Relaxed structures: Ca4P2ClI

In Ca4P2ClI, every Ca atom was replaced by Mg, Zn or Sr. Each began in the structure of Ca4P2ClI, and the atoms and the lattice relaxed within its symmetry.

Mg4P2ClI (R-3m), unstable to distortion according to a learned potential, relaxed in PBEsol (VASP):
{"group": "R-3m", "cell": {"a": 3.922, "c": 38.736}, "sites": [["Cl", "3b", 0, 0, 0.5], ["I", "3a", 0, 0, 0], ["Mg", "6c", 0, 0, 0.1185], ["Mg", "6c", 0, 0, 0.3904], ["P", "6c", 0, 0, 0.2455]]}

Zn4P2ClI (R-3m), unstable to distortion according to a learned potential, relaxed in PBEsol (VASP):
{"group": "R-3m", "cell": {"a": 3.749, "c": 37.34}, "sites": [["Cl", "3b", 0, 0, 0.5], ["I", "3a", 0, 0, 0], ["P", "6c", 0, 0, 0.2458], ["Zn", "6c", 0, 0, 0.1178], ["Zn", "6c", 0, 0, 0.3897]]}

Sr4P2ClI (R-3m), relaxed in PBEsol (VASP):
{"group": "R-3m", "cell": {"a": 4.423, "c": 44.174}, "sites": [["Cl", "3b", 0, 0, 0.5], ["I", "3a", 0, 0, 0], ["P", "6c", 0, 0, 0.2452], ["Sr", "6c", 0, 0, 0.1228], ["Sr", "6c", 0, 0, 0.3869]]}

Sr4P2ClI (R-3m), held on the lattice of Ca4P2ClI, relaxed in r2SCAN (VASP):
{"group": "R-3m", "cell": {"a": 4.249, "c": 42.458}, "sites": [["Cl", "3b", 0, 0, 0.5], ["I", "3a", 0, 0, 0], ["P", "6c", 0, 0, 0.2448], ["Sr", "6c", 0, 0, 0.1247], ["Sr", "6c", 0, 0, 0.3859]]}

Sr4P2ClI (R-3m), held on the lattice of Ca4P2ClI, relaxed in PBEsol (VASP):
{"group": "R-3m", "cell": {"a": 4.194, "c": 41.923}, "sites": [["Cl", "3b", 0, 0, 0.5], ["I", "3a", 0, 0, 0], ["P", "6c", 0, 0, 0.2448], ["Sr", "6c", 0, 0, 0.125], ["Sr", "6c", 0, 0, 0.3855]]}
